Relaxed surfaces of RbTl2In4AuCs (P4/nmm)

Miller indices refer to the conventional cell with roughly a = 4.8 Å, c = 24.7 Å. A slab's termination, or an adsorbate's site, needn't be the most stable one. Unless it was free, the lattice is the bulk crystal's, which may come from another functional.

A (001) slab (2 Au, 2 Cs, 8 In, 2 Rb and 4 Tl atoms), relaxed in r2SCAN+rVV10:
18
Lattice="4.7869 0 0 0 4.7869 0 0 0 38.4326" pbc="T T F"
Cs 2.393 0 8.127
Tl 0 2.393 9.566
In 0 0 11.528
In 2.393 2.393 11.528
Au 2.393 0 13.09
In 0 0 14.656
In 2.393 2.393 14.656
Tl 0 2.393 16.635
Rb 2.393 0 17.782
Rb 0 2.393 20.651
Tl 2.393 0 21.797
In 0 0 23.777
In 2.393 2.393 23.777
Au 0 2.393 25.342
In 0 0 26.905
In 2.393 2.393 26.905
Tl 2.393 0 28.867
Cs 0 2.393 30.306

A (112) slab (8 Au, 8 Cs, 32 In, 8 Rb and 16 Tl atoms), relaxed in r2SCAN+rVV10 with the first 20 atoms held:
72
Lattice="6.7697 0 0 0 25.8825 0 0 0 28.6975" pbc="T T F"
Au 1.692 3.693 12.682
Au 1.692 16.877 12.748
Tl 5.077 7.093 13.604
Tl 5.077 20.301 13.676
In 0 1.74 13.906
In 3.385 1.74 13.906
Cs 1.692 8.429 13.966
In 0 14.928 13.974
In 3.385 14.928 13.974
Rb 1.692 21.397 13.973
In 0 4.757 14.724
In 3.385 4.757 14.724
Cs 5.077 11.256 14.732
Rb 5.077 24.17 14.724
In 0 17.945 14.791
In 3.385 17.945 14.791
Tl 1.692 25.267 15.022
Tl 1.692 12.593 15.094
Au 5.077 2.808 15.949
Au 5.077 15.992 16.015
Cs 5.077 15.477 6.882
Rb 5.077 2.117 7.151
Tl 1.692 2.572 8.096
Tl 1.692 15.944 8.194
In 0.206 5.523 8.289
In 3.179 5.523 8.289
In 0.189 18.884 8.378
In 3.195 18.884 8.378
Cs 5.077 8.888 9.642
Au 5.077 4.353 9.853
Au 5.077 17.573 9.87
Tl 1.692 7.746 10.013
Rb 5.077 22.014 10.017
Tl 1.692 21.025 10.133
In 0.093 2.461 10.718
In 3.292 2.461 10.718
In 0.078 15.686 10.783
In 3.306 15.686 10.783
Cs 1.692 12.1 11.082
Rb 1.692 24.944 11.172
Tl 5.077 0.209 11.616
In 0.049 5.707 11.583
In 3.336 5.707 11.583
In 0.046 18.896 11.649
In 3.339 18.896 11.649
Tl 5.077 13.436 11.67
In 3.431 0.789 17.049
In 6.723 0.789 17.049
Tl 1.692 6.249 17.028
In 3.434 13.979 17.114
In 6.721 13.979 17.114
Tl 1.692 19.476 17.082
Rb 5.077 20.623 17.526
Cs 5.077 7.585 17.615
In 3.463 3.999 17.915
In 6.691 3.999 17.915
In 3.478 17.224 17.98
In 6.676 17.224 17.98
Tl 5.077 24.542 18.565
Tl 5.077 11.939 18.685
Rb 1.692 23.554 18.68
Au 1.692 2.112 18.828
Au 1.692 15.332 18.844
Cs 1.692 10.797 19.055
In 3.574 0.801 20.32
In 6.58 0.801 20.32
In 3.591 14.162 20.409
In 6.563 14.162 20.409
Tl 5.077 3.741 20.503
Tl 5.077 17.113 20.602
Rb 1.692 17.569 21.547
Cs 1.692 4.208 21.816

A (101) slab (12 Au, 12 Cs, 48 In, 12 Rb and 24 Tl atoms), relaxed in r2SCAN+rVV10 with the first 40 atoms held:
108
Lattice="9.5738 0 0 0 25.436 0 0 0 30.4893" pbc="T T F"
Rb 2.393 0.51 12.891
Rb 7.18 0.51 12.891
Cs 0 13.255 12.897
Cs 4.787 13.255 12.897
In 0 3.572 13.478
In 4.787 3.572 13.478
In 2.393 16.542 13.526
In 7.18 16.542 13.526
Au 2.393 5.109 13.773
Au 7.18 5.109 13.773
Au 0 18.075 13.82
Au 4.787 18.075 13.82
In 0 6.642 14.066
In 4.787 6.642 14.066
In 2.393 19.612 14.115
In 7.18 19.612 14.115
Cs 2.393 9.928 14.696
Cs 7.18 9.928 14.696
Rb 0 22.674 14.701
Rb 4.787 22.674 14.701
Tl 0 1.175 15.456
Tl 4.787 1.175 15.456
Tl 2.393 14.165 15.508
Tl 7.18 14.165 15.508
In 2.393 3.122 15.829
In 7.18 3.122 15.829
In 0 16.091 15.877
In 4.787 16.091 15.877
In 2.393 6.192 16.417
In 7.18 6.192 16.417
In 0 19.161 16.465
In 4.787 19.161 16.465
Tl 0 8.118 16.786
Tl 4.787 8.118 16.786
Tl 2.393 21.108 16.838
Tl 7.18 21.108 16.838
Cs 0 12.355 17.598
Cs 4.787 12.355 17.598
Rb 2.393 25.045 17.593
Rb 7.18 25.045 17.593
Cs 0.096 15.611 7.326
Rb 2.326 2.585 7.552
In 4.89 4.568 9.075
In 7.084 17.565 9.155
In 9.488 4.62 9.277
In 0.049 7.563 9.327
Cs 7.151 10.599 9.298
Cs 2.426 10.7 9.323
Au 2.401 5.964 9.382
In 4.732 7.5 9.406
In 2.473 17.623 9.378
Au 9.563 18.953 9.44
In 2.343 20.567 9.374
Au 7.171 6.144 9.462
Au 4.795 19.123 9.51
In 7.231 20.507 9.456
Rb 4.811 23.416 9.503
Rb 9.543 23.508 9.532
Tl 4.832 1.897 10.408
Tl 7.134 14.852 10.357
Tl 9.542 1.932 10.538
Tl 2.43 14.9 10.521
In 7.133 3.896 11.234
In 2.447 3.864 11.252
In 4.851 16.844 11.294
In 9.507 16.813 11.3
In 2.353 7.177 11.877
Tl 0.03 9.197 11.903
Tl 4.756 9.156 11.931
In 0.031 20.139 11.929
In 7.215 7.246 11.959
In 4.754 20.199 12.001
Tl 2.365 22.145 12.008
Tl 7.204 22.116 12.03
In 9.567 2.577 18.133
In 2.398 15.537 18.239
In 4.788 2.544 18.321
Au 2.417 4.145 18.442
Au 7.151 4.158 18.448
In 7.189 15.496 18.412
In 0.012 5.652 18.531
Au 9.534 17.125 18.504
Au 4.815 17.164 18.492
In 2.37 18.606 18.463
In 4.775 5.742 18.672
In 7.179 18.726 18.725
Rb 4.596 21.286 19.691
Rb 0.12 21.399 19.687
Cs 2.279 8.572 19.848
Cs 7.33 8.428 19.878
Tl 0.045 25.325 20.149
Tl 2.405 12.985 20.269
In 2.045 2.025 20.43
In 7.527 2.015 20.431
In 4.708 14.998 20.358
In 0.223 15.077 20.515
In 3.113 4.627 21.227
In 6.404 4.59 21.234
In 5.416 17.715 21.319
In 8.879 17.765 21.312
Tl 2.359 17.983 21.34
Tl 9.551 4.494 21.358
Tl 4.755 1.575 21.57
Tl 7.135 20.09 21.839
Tl 4.772 6.924 22.039
Tl 7.198 14.961 22.194
Rb 7.06 24.189 22.572
Cs 2.863 15.036 23.679

A (103) slab (6 Au, 6 Cs, 24 In, 6 Rb and 12 Tl atoms), relaxed in r2SCAN+rVV10 with the first 22 atoms held:
54
Lattice="4.7869 0 0 0 28.8149 0 0 0 28.7046" pbc="T T F"
Tl 2.393 17.042 12.033
Au 2.393 26.963 12.215
Au 0 12.774 12.34
Tl 0 22.695 12.522
Tl 2.393 8.528 12.66
In 0 28.316 12.992
In 2.393 14.131 13.12
In 2.393 24.414 13.51
In 0 10.228 13.637
Cs 0 6.134 14.045
Rb 2.393 20.518 14.031
Cs 2.393 2.402 14.66
Rb 0 16.834 14.674
In 2.393 27.123 15.067
In 0 12.938 15.195
In 0 23.221 15.585
In 2.393 9.036 15.712
Tl 0 0.009 16.045
Tl 2.393 14.656 16.183
Au 2.393 24.578 16.365
Au 0 10.389 16.49
Tl 0 20.31 16.672
Tl 2.393 13.224 7.513
Tl 0 25.953 8.099
Cs 2.393 3.295 8.394
Au 0 14.911 8.496
In 2.393 16.16 9.043
In 0 0.358 9.071
In 2.393 27.26 9.353
In 0 12.371 9.568
Cs 0 8.673 9.748
Rb 2.393 23.435 9.686
Rb 0 19.003 10.027
In 0 15.331 11.224
In 2.393 0.788 11.265
Tl 0 2.603 11.379
In 2.393 11.432 11.385
In 0 25.65 11.379
Tl 2.393 5.934 17.325
In 2.393 11.702 17.325
In 0 25.92 17.32
In 0 7.749 17.439
In 2.393 22.021 17.481
Rb 2.393 18.349 18.678
Rb 0 13.917 19.019
Cs 2.393 28.679 18.956
In 2.393 24.98 19.137
In 0 10.091 19.352
In 2.393 8.179 19.634
In 0 21.192 19.662
Au 2.393 22.44 20.208
Cs 0 5.242 20.311
Tl 2.393 11.399 20.606
Tl 0 24.128 21.192

A (103) slab (10 Au, 10 Cs, 40 In, 10 Rb and 20 Tl atoms), relaxed in r2SCAN+rVV10 with the first 22 atoms held:
90
Lattice="4.7869 0 0 0 28.8149 0 0 0 37.0047" pbc="T T F"
Tl 2.393 14.656 16.183
Au 2.393 24.578 16.365
Au 0 10.389 16.49
Tl 0 20.31 16.672
Tl 2.393 6.142 16.81
In 0 25.931 17.142
In 2.393 11.745 17.27
In 2.393 22.028 17.66
In 0 7.843 17.787
Cs 0 3.749 18.195
Rb 2.393 18.132 18.181
Cs 2.393 0.017 18.81
Rb 0 14.448 18.824
In 2.393 24.738 19.217
In 0 10.553 19.345
In 0 20.835 19.735
In 2.393 6.65 19.862
Tl 0 26.438 20.195
Tl 2.393 12.271 20.333
Au 2.393 22.192 20.515
Au 0 8.003 20.64
Tl 0 17.924 20.822
Tl 2.393 13.315 7.565
Tl 0 26.102 8.045
Cs 2.393 3.281 8.371
Au 0 15.053 8.573
In 0 0.356 9.041
In 2.393 16.262 9.093
Rb 2.393 23.534 9.538
In 2.393 27.215 9.541
Cs 0 8.886 9.569
In 0 12.549 9.657
Rb 0 19.109 9.941
In 2.393 0.777 11.268
Tl 0 2.628 11.325
In 0 15.412 11.345
In 2.393 11.591 11.371
In 0 25.816 11.416
Tl 2.393 17.252 11.994
Tl 0 22.827 12.254
Tl 2.393 8.719 12.439
Au 0 12.807 12.484
Au 2.393 26.985 12.47
In 0 28.505 13.057
In 2.393 14.231 13.159
In 2.393 24.414 13.512
In 0 10.247 13.643
Cs 0 6.224 13.792
Rb 2.393 20.615 13.906
Cs 2.393 2.571 14.545
Rb 0 16.944 14.755
In 2.393 27.169 15.234
In 0 12.948 15.273
In 0 23.223 15.51
In 2.393 9.031 15.635
Tl 0 0.124 16.047
Tl 2.393 3.642 20.958
In 0 23.549 21.369
In 2.393 9.357 21.495
In 2.393 19.633 21.732
In 0 5.411 21.77
Rb 2.393 15.637 22.25
Cs 0 1.195 22.459
Rb 0 11.966 23.099
Cs 2.393 26.356 23.213
In 2.393 22.333 23.361
In 0 8.166 23.493
In 0 18.349 23.846
In 2.393 4.076 23.948
Au 0 5.596 24.535
Au 2.393 19.773 24.52
Tl 0 23.862 24.566
Tl 2.393 9.754 24.75
Tl 0 15.328 25.011
In 2.393 6.765 25.589
In 0 20.989 25.633
Tl 2.393 1.137 25.679
In 0 2.988 25.737
In 2.393 17.169 25.659
Rb 2.393 13.472 27.064
In 2.393 20.031 27.347
Cs 2.393 23.695 27.436
In 0 5.366 27.463
Rb 0 9.047 27.467
In 0 16.319 27.912
In 2.393 3.409 27.964
Au 2.393 17.527 28.432
Cs 0 0.485 28.634
Tl 2.393 6.478 28.959
Tl 0 19.266 29.439

A (101) slab (6 Au, 6 Cs, 24 In, 6 Rb and 12 Tl atoms), relaxed in r2SCAN+rVV10 with the first 18 atoms held:
54
Lattice="4.7869 0 0 0 25.436 0 0 0 29.944" pbc="T T F"
In 2.393 6.192 12.891
In 0 19.161 12.94
Tl 0 8.118 13.26
Tl 2.393 21.108 13.313
Cs 0 12.355 14.072
Rb 2.393 25.045 14.067
In 0 2.671 14.654
In 2.393 15.641 14.702
Au 2.393 4.208 14.948
Au 0 17.174 14.996
In 0 5.741 15.242
In 2.393 18.711 15.29
Cs 2.393 9.028 15.872
Rb 0 21.773 15.877
Tl 0 0.274 16.631
Tl 2.393 13.264 16.684
In 2.393 2.221 17.004
In 0 15.191 17.053
Tl 0 8.737 8.086
Tl 2.393 21.88 8.284
In 2.393 6.774 8.371
In 0 19.874 8.447
Cs 0 14.023 8.649
Rb 2.393 0.99 8.83
In 0 3.63 9.998
In 2.393 16.661 10.078
Au 2.393 4.953 10.388
Au 0 17.98 10.423
In 0 6.66 10.512
In 2.393 19.675 10.562
Cs 2.393 9.921 10.865
Rb 0 22.739 11.025
Tl 0 1.124 11.715
Tl 2.393 14.109 11.701
In 2.393 3.007 12.404
In 0 15.987 12.438
In 2.393 5.395 17.506
In 0 18.375 17.54
Tl 0 7.273 18.243
Tl 2.393 20.258 18.229
Rb 2.393 24.079 18.919
Cs 0 11.461 19.079
In 0 1.708 19.382
In 2.393 14.722 19.432
Au 2.393 3.402 19.521
Au 0 16.429 19.556
In 0 4.721 19.866
In 2.393 17.752 19.946
Rb 0 20.392 21.114
Cs 2.393 7.36 21.295
In 2.393 1.508 21.497
In 0 14.608 21.573
Tl 0 24.938 21.66
Tl 2.393 12.645 21.858

A (100) slab (6 Au, 6 Cs, 24 In, 6 Rb and 12 Tl atoms), relaxed in r2SCAN+rVV10:
54
Lattice="4.7869 0 0 0 24.9815 0 0 0 28.3472" pbc="T T F"
Cs 2.393 10.526 7.333
Rb 2.393 1.641 7.626
Tl 2.393 15.566 7.853
Tl 2.393 22.331 8.027
In 0 4.572 8.244
In 0 7.532 8.236
In 0 17.461 8.338
In 0 20.374 8.346
Au 2.393 6.054 8.421
Tl 0 9.798 10.238
Cs 0 14.044 10.34
Tl 0 2.437 10.395
Rb 0 23.511 10.508
In 2.393 7.786 10.613
In 2.393 17.294 10.599
In 2.393 20.426 10.606
In 2.393 4.461 10.689
Au 0 18.872 10.83
Cs 2.393 11.055 12.845
Rb 2.393 1.379 12.91
In 0 4.564 12.924
Au 2.393 6.182 12.926
In 0 7.796 12.876
Tl 2.393 15.261 12.973
Tl 2.393 22.429 13.005
In 0 17.221 13.084
In 0 20.456 13.125
In 2.393 4.525 15.222
Tl 0 2.553 15.342
In 2.393 7.761 15.264
Tl 0 9.72 15.374
Au 0 18.8 15.421
In 2.393 20.417 15.423
Rb 0 23.602 15.437
Cs 0 13.926 15.502
In 2.393 17.185 15.472
Au 2.393 6.11 17.517
In 0 4.556 17.742
In 0 7.688 17.748
In 0 17.196 17.734
In 0 20.521 17.658
Rb 2.393 1.47 17.839
Cs 2.393 10.937 18.007
Tl 2.393 22.544 17.952
Tl 2.393 15.183 18.109
Au 0 18.927 19.926
In 2.393 4.608 20.001
In 2.393 7.52 20.009
In 2.393 17.449 20.111
In 2.393 20.41 20.103
Tl 0 2.65 20.32
Tl 0 9.415 20.494
Rb 0 23.34 20.721
Cs 0 14.455 21.014
